Relaxed crystal structures

Ba2HfSi2O8 (P4bm), relaxed in r2SCAN:
{"group": "P4bm", "cell": {"a": 8.748, "c": 5.151}, "sites": [["Ba", "4c", 0.3252, 0.8252, 0], ["Hf", "2a", 0, 0, 0.5357], ["Si", "4c", 0.1247, 0.6247, 0.5151], ["O", "2b", 0, 0.5, 0.634], ["O", "4c", 0.1239, 0.6239, 0.2064], ["O", "8d", 0.2859, 0.5755, 0.6468], ["O", "2a", 0, 0, 0.1729]]}

Ba2HfSi2O8 (P-3), relaxed in r2SCAN:
{"group": "P-3", "cell": {"a": 5.356, "c": 8.692}, "sites": [["Hf", "1a", 0, 0, 0], ["Ba", "2d", "1/3", "2/3", 0.6768], ["Si", "2d", "1/3", "2/3", 0.1961], ["O", "2d", "1/3", "2/3", 0.3835], ["O", "6g", 0.0869, 0.7393, 0.1399]]}

BaLa2Si2O8 (C2/c), relaxed in r2SCAN:
{"group": "C2/c", "cell": {"a": 13.578, "b": 5.489, "c": 9.503, "beta": 103.54}, "sites": [["Ba", "4e", 0, 0.2484, 0.25], ["La", "8f", 0.3131, 0.258, 0.3545], ["Si", "8f", 0.6152, 0.2466, 0.4552], ["O", "8f", 0.6588, -0.0002, 0.3948], ["O", "8f", 0.6583, 0.483, 0.3838], ["O", "8f", 0.6587, 0.2595, 0.6307], ["O", "8f", 0.4909, 0.2468, 0.4137]]}

BaLa2Si2O8 (R-3), relaxed in r2SCAN:
{"group": "R-3", "cell": {"a": 5.526, "c": 19.879}, "sites": [["Ba", "3a", 0, 0, 0], ["La", "6c", 0, 0, 0.2097], ["Si", "6c", 0, 0, 0.4102], ["O", "6c", 0, 0, 0.3281], ["O", "18f", 0.3158, 0.0998, 0.4385]]}

Ra2TiSi2O8 (P4bm), relaxed in r2SCAN:
{"group": "P4bm", "cell": {"a": 8.608, "c": 5.372}, "sites": [["Ra", "4c", 0.3266, 0.8266, 0], ["Ti", "2a", 0, 0, 0.5337], ["Si", "4c", 0.1277, 0.6277, 0.5124], ["O", "2b", 0, 0.5, 0.6248], ["O", "4c", 0.1256, 0.6256, 0.2162], ["O", "8d", 0.2923, 0.5764, 0.6375], ["O", "2a", 0, 0, 0.2198]]}

Ra2HfSi2O8 (P4bm), relaxed in r2SCAN:
{"group": "P4bm", "cell": {"a": 8.797, "c": 5.307}, "sites": [["Ra", "4c", 0.325, 0.825, 0], ["Hf", "2a", 0, 0, 0.528], ["Si", "4c", 0.1243, 0.6243, 0.5103], ["O", "2b", 0, 0.5, 0.6258], ["O", "4c", 0.1231, 0.6231, 0.2107], ["O", "8d", 0.2857, 0.5748, 0.6358], ["O", "2a", 0, 0, 0.1764]]}

Ra2ZrSi2O8 (P4bm), relaxed in r2SCAN:
{"group": "P4bm", "cell": {"a": 8.844, "c": 5.295}, "sites": [["Ra", "4c", 0.3254, 0.8254, 0], ["Zr", "2a", 0, 0, 0.5291], ["Si", "4c", 0.124, 0.624, 0.5128], ["O", "2b", 0, 0.5, 0.6268], ["O", "4c", 0.1235, 0.6235, 0.2123], ["O", "8d", 0.284, 0.5742, 0.6397], ["O", "2a", 0, 0, 0.1781]]}

BaY2Si2O8 (P3), relaxed in r2SCAN:
{"group": "P3", "cell": {"a": 9.781, "c": 7.034}, "sites": [["Ba", "1b", "1/3", "2/3", 0], ["Ba", "1b", "1/3", "2/3", 0.5035], ["Ba", "1c", "2/3", "1/3", 0.0003], ["Y", "3d", 0.2798, 1.0043, 0.2571], ["Y", "3d", 0.7236, 0.0037, 0.748], ["Si", "3d", 0.3598, 0.3483, 0.2528], ["Si", "3d", 0.6379, 0.6509, 0.7518], ["O", "3d", 0.2632, 0.4432, 0.2493], ["O", "3d", 0.7372, 0.5623, 0.7506], ["O", "3d", 0.5475, 0.479, 0.252], ["O", "3d", 0.4457, 0.5254, 0.7568], ["O", "3d", 0.3204, 0.2294, 0.0709], ["O", "3d", 0.2942, 0.2195, 0.4271], ["O", "3d", 0.675, 0.7692, 0.5704], ["O", "3d", 0.6851, 0.7755, 0.9301]]}

Ra2ZrSi2O8 (P-3), relaxed in r2SCAN:
{"group": "P-3", "cell": {"a": 5.585, "c": 8.453}, "sites": [["Zr", "1a", 0, 0, 0], ["Ra", "2d", "1/3", "2/3", 0.7005], ["Si", "2d", "1/3", "2/3", 0.2056], ["O", "2d", "1/3", "2/3", 0.396], ["O", "6g", 0.1545, 0.8057, 0.1438]]}

Ra2ZrSi2O8 (C2/m), relaxed in r2SCAN:
{"group": "C2/m", "cell": {"a": 9.393, "b": 5.629, "c": 8.292, "beta": 91.96}, "sites": [["Ra", "4i", 0.2975, 0, 0.6961], ["Zr", "2a", 0, 0, 0], ["Si", "4i", 0.3515, 0, 0.1954], ["O", "4i", 0.2135, 0, 0.0712], ["O", "4i", 0.296, 0, 0.3776], ["O", "8j", 0.0498, 0.2637, 0.8303]]}
